Relaxed structures: Pm-3m SrTl(110) on I-42d CuAlS2(101)

4 cells of SrTl(110) on 3 of CuAlS2(101), with [1-1-2] along [1-3-1]; the film is strained by +2.6% and −1.9% in the plane and +0.5% along its normal. The learned potential PET-MAD placed the film on the substrate, for up to three pairs of terminations. DFT then relaxed up to 6 Å on each side of the interface, with the rest of the substrate held and the rest of the film rigid, and the same atoms of each slab alone.

The interface (24 Al, 24 Cu, 48 S, 20 Sr and 20 Tl atoms), relaxed in r2SCAN+rVV10:
136
Lattice="7.9158 5.8518 0 -7.9158 5.8518 0 0 0 44.8" pbc="T T F"
S -1.652 3.98 6.721
S 3.625 3.98 6.721
S 0.986 9.832 6.721
Cu -0.097 2.683 7.33
Cu -2.736 8.535 7.33
Cu 2.542 8.535 7.33
Cu -5.603 5.254 7.959
Cu -0.326 5.254 7.959
Cu 4.951 5.254 7.959
S 1.429 1.525 8.259
S -1.209 7.377 8.259
S 4.068 7.377 8.259
Al -2.554 3.387 8.663
Al 2.724 3.387 8.663
Al 0.085 9.239 8.663
S -3.888 5.112 9.376
S 1.389 5.112 9.376
S 6.666 5.112 9.376
Al -0.009 1.062 9.958
Al -2.648 6.914 9.958
Al 2.629 6.914 9.958
S -1.331 2.801 10.515
S -3.969 8.653 10.515
S 1.308 8.653 10.515
Cu -5.279 4.571 11.12
Cu -0.001 4.571 11.12
Cu 5.276 4.571 11.12
S -6.631 6.326 11.714
S -1.354 6.326 11.714
S 3.923 6.326 11.714
Cu -2.639 2.234 12.303
Cu 2.639 2.234 12.303
Cu 0 8.086 12.303
S -3.958 4.01 12.923
S 1.319 4.01 12.923
S -1.319 9.862 12.923
Al -2.639 5.755 13.481
Al 2.639 5.755 13.481
Al 0 11.607 13.481
S -1.285 1.663 14.069
S -3.923 7.515 14.069
S 1.354 7.515 14.069
Al 0 3.424 14.658
Al -2.639 9.276 14.658
Al 2.639 9.276 14.658
S -6.597 5.169 15.216
S -1.319 5.169 15.216
S 3.958 5.169 15.216
Cu -5.277 6.945 15.836
Cu 0 6.945 15.836
Cu 5.277 6.945 15.836
S 1.285 2.853 16.425
S -1.354 8.705 16.425
S 3.923 8.705 16.425
Cu -2.639 4.614 17.013
Cu 2.639 4.614 17.013
Cu 0 10.466 17.013
S -3.958 6.39 17.633
S 1.319 6.39 17.633
S 6.597 6.39 17.633
Al 0 2.283 18.191
Al -2.639 8.134 18.191
Al 2.639 8.134 18.191
S -1.285 4.043 18.78
S 3.993 4.043 18.78
S 1.354 9.895 18.78
Al -5.284 5.809 19.357
Al -0.015 5.819 19.351
Al 5.283 5.81 19.372
S -1.322 7.56 19.939
S 3.965 7.559 19.93
S 1.275 1.652 19.97
Cu 2.606 3.43 20.5
Cu -2.604 3.464 20.59
Cu 0.022 9.316 20.558
S 1.317 5.236 21.067
S 6.582 5.232 21.129
S -3.974 5.26 21.095
Cu 2.61 7.028 21.709
Cu -2.643 7.025 21.761
Cu 0.08 1.075 21.898
S 3.849 2.87 22.332
S -1.305 2.839 22.376
S 1.347 8.821 22.366
Al 5.189 4.623 22.785
Al -0.024 4.657 22.764
Al -5.254 4.73 22.87
S -1.177 6.464 23.441
S 3.969 6.412 23.458
S -6.525 6.389 23.796
Al -2.631 2.29 24.211
Al 0.158 8.181 24.221
Al 2.799 2.339 24.321
S -3.703 4.286 24.414
S 1.258 4.1 24.547
S -1.517 9.752 24.516
Sr -1.103 5.328 26.159
Sr 3.143 5.585 26.211
Sr 7.222 5.857 26.337
Tl -3.193 8.279 26.604
Sr -5.003 5.401 26.662
Tl 1.215 8.257 26.799
Tl -2.848 2.41 27.052
Tl 1.084 2.725 27.139
Tl 0.965 5.528 29.124
Tl 5.129 5.552 29.237
Tl -2.856 5.448 29.41
Sr -0.975 8.403 29.351
Tl -6.967 5.478 29.506
Sr 3.11 2.659 29.648
Sr 2.981 8.364 29.555
Sr -0.912 2.626 29.684
Tl -2.906 2.564 32.343
Tl 1.051 2.564 32.343
Sr -4.886 5.49 32.343
Sr -0.928 5.49 32.343
Sr 3.03 5.49 32.343
Sr 6.988 5.49 32.343
Tl -2.906 8.416 32.343
Tl 1.051 8.416 32.343
Sr -0.929 2.566 35.166
Sr 3.029 2.566 35.166
Sr -0.929 8.418 35.166
Sr 3.029 8.418 35.166
Tl -6.862 5.494 35.289
Tl -2.904 5.494 35.289
Tl 1.054 5.494 35.289
Tl 5.011 5.494 35.289
Tl -2.909 2.581 38.006
Tl 1.049 2.581 38.006
Tl -2.909 8.433 38.006
Tl 1.049 8.433 38.006
Sr -4.887 5.5 38.116
Sr -0.929 5.5 38.116
Sr 3.029 5.5 38.116
Sr 6.986 5.5 38.116

The strained slab of Pm-3m SrTl(110) alone (20 Sr and 20 Tl atoms), relaxed in r2SCAN+rVV10:
40
Lattice="7.9158 5.8518 0 -7.9158 5.8518 0 0 0 25.6" pbc="T T F"
Sr -4.878 5.51 7.029
Sr -0.92 5.51 7.029
Sr 3.038 5.51 7.029
Sr 6.996 5.51 7.029
Tl -2.899 2.587 7.197
Tl 1.059 2.587 7.197
Tl -2.899 8.438 7.197
Tl 1.058 8.438 7.197
Tl -6.857 5.5 9.821
Tl -2.899 5.5 9.821
Tl 1.059 5.5 9.821
Tl 5.017 5.5 9.821
Sr -0.921 2.574 10.002
Sr 3.037 2.574 10.002
Sr -0.921 8.426 10.002
Sr 3.037 8.426 10.002
Tl -2.9 2.573 12.798
Tl 1.058 2.573 12.798
Sr -4.879 5.499 12.798
Sr -0.921 5.499 12.798
Sr 3.037 5.499 12.798
Sr 6.995 5.499 12.798
Tl -2.9 8.425 12.798
Tl 1.058 8.425 12.798
Sr -0.922 2.575 15.62
Sr 3.036 2.575 15.62
Sr -0.922 8.427 15.62
Sr 3.035 8.427 15.62
Tl -6.855 5.503 15.743
Tl -2.898 5.503 15.743
Tl 1.06 5.503 15.743
Tl 5.018 5.503 15.743
Tl -2.902 2.59 18.46
Tl 1.056 2.59 18.46
Tl -2.902 8.442 18.46
Tl 1.056 8.442 18.46
Sr -4.88 5.51 18.571
Sr -0.922 5.51 18.571
Sr 3.035 5.51 18.571
Sr 6.993 5.51 18.571

The interface (24 Al, 24 Cu, 48 S, 20 Sr and 20 Tl atoms), relaxed in r2SCAN+rVV10:
136
Lattice="7.9158 5.8518 0 -7.9158 5.8518 0 0 0 44.8" pbc="T T F"
S 1.328 1.626 6.66
S -1.311 7.478 6.66
S 3.966 7.478 6.66
S -3.97 5.178 7.592
S 1.307 5.178 7.592
S 6.584 5.178 7.592
Al -3.052 3.203 7.818
Al 2.225 3.203 7.818
Al -0.414 9.055 7.818
Al 0.011 0.973 8.298
Al -2.628 6.825 8.298
Al 2.65 6.825 8.298
S -1.227 2.791 9.002
S -3.866 8.643 9.002
S 1.412 8.643 9.002
Cu -5.121 4.574 9.461
Cu 0.156 4.574 9.461
Cu 5.434 4.574 9.461
S -6.626 6.269 10.115
S -1.349 6.269 10.115
S 3.929 6.269 10.115
Cu -2.68 2.208 10.664
Cu 2.597 2.208 10.664
Cu -0.042 8.059 10.664
S -3.945 4.004 11.341
S 1.332 4.004 11.341
S -1.307 9.855 11.341
Al -2.639 5.755 11.889
Al 2.639 5.755 11.889
Al 0 11.607 11.889
S -1.285 1.663 12.478
S -3.923 7.515 12.478
S 1.354 7.515 12.478
Al 0 3.424 13.066
Al -2.639 9.276 13.066
Al 2.639 9.276 13.066
S -6.597 5.169 13.624
S -1.319 5.169 13.624
S 3.958 5.169 13.624
Cu -5.277 6.945 14.244
Cu 0 6.945 14.244
Cu 5.277 6.945 14.244
S 1.285 2.853 14.833
S -1.354 8.705 14.833
S 3.923 8.705 14.833
Cu -2.639 4.614 15.421
Cu 2.639 4.614 15.421
Cu 0 10.466 15.421
S -3.958 6.39 16.041
S 1.319 6.39 16.041
S 6.597 6.39 16.041
Al 0 2.283 16.599
Al -2.639 8.134 16.599
Al 2.639 8.134 16.599
S -1.285 4.043 17.188
S 3.993 4.043 17.188
S 1.354 9.895 17.188
Al -5.277 5.803 17.777
Al 0 5.803 17.777
Al 5.277 5.803 17.777
S 1.319 1.696 18.334
S -1.319 7.548 18.334
S 3.958 7.548 18.334
Cu -2.639 3.472 18.954
Cu 2.639 3.472 18.954
Cu 0 9.324 18.954
S -3.975 5.24 19.54
S 6.579 5.223 19.527
S 1.28 5.222 19.554
Cu 0.022 1.111 20.142
Cu -2.563 6.957 20.214
Cu 2.662 6.956 20.162
S -1.296 2.9 20.697
S -3.953 8.742 20.704
S 1.32 8.74 20.709
Al -5.259 4.61 21.29
Al -0.004 4.641 21.329
Al 5.325 4.575 21.285
S -6.526 6.386 21.878
S 4.077 6.367 21.874
S -1.277 6.366 22.035
Al -2.584 2.325 22.444
Al 2.694 2.289 22.476
Al 0.101 8.121 22.514
S -3.923 4.029 22.999
S 1.251 3.963 23.099
Cu 2.327 5.906 23.145
S -1.287 9.873 23.055
Cu 7.601 6.039 23.247
Cu -2.366 5.604 24.101
S -3.913 7.436 24.096
S 1.419 7.643 24.223
S -1.468 1.79 24.288
Cu -2.746 9.236 24.697
Cu -0.434 3.999 24.838
Cu -4.358 4.466 25.221
Sr 3.784 7.131 25.947
Sr -0.434 7.172 26.352
Sr -0.239 1.218 26.763
Tl 1.646 4.271 26.758
Tl -2.212 4.378 26.782
Sr -4.31 7.214 26.823
Tl 1.53 10.041 26.856
Tl 5.659 4.259 27.059
Tl 1.75 7.045 29.088
Tl 5.5 6.857 29.359
Tl -2.237 7.105 29.439
Sr -4.196 4.049 29.464
Tl -6.252 6.968 29.545
Sr -0.346 4.129 29.577
Sr 3.543 4.119 29.628
Sr -0.266 9.912 29.658
Sr -0.326 1.224 32.377
Tl 1.653 4.15 32.377
Tl 5.611 4.15 32.377
Tl -2.305 4.15 32.377
Sr -4.284 7.076 32.377
Sr -0.326 7.076 32.377
Sr 3.632 7.076 32.377
Tl 1.653 10.002 32.377
Sr -4.285 4.152 35.2
Sr -0.327 4.152 35.2
Sr 3.63 4.152 35.2
Sr -0.328 10.004 35.2
Tl 1.655 1.228 35.323
Tl -2.303 7.08 35.323
Tl 1.655 7.08 35.323
Tl 5.613 7.08 35.323
Tl -2.307 4.167 38.039
Tl 1.651 4.167 38.039
Tl 5.608 4.167 38.039
Tl 1.65 10.019 38.039
Sr -0.328 1.235 38.15
Sr -4.285 7.087 38.15
Sr -0.328 7.086 38.15
Sr 3.63 7.087 38.15
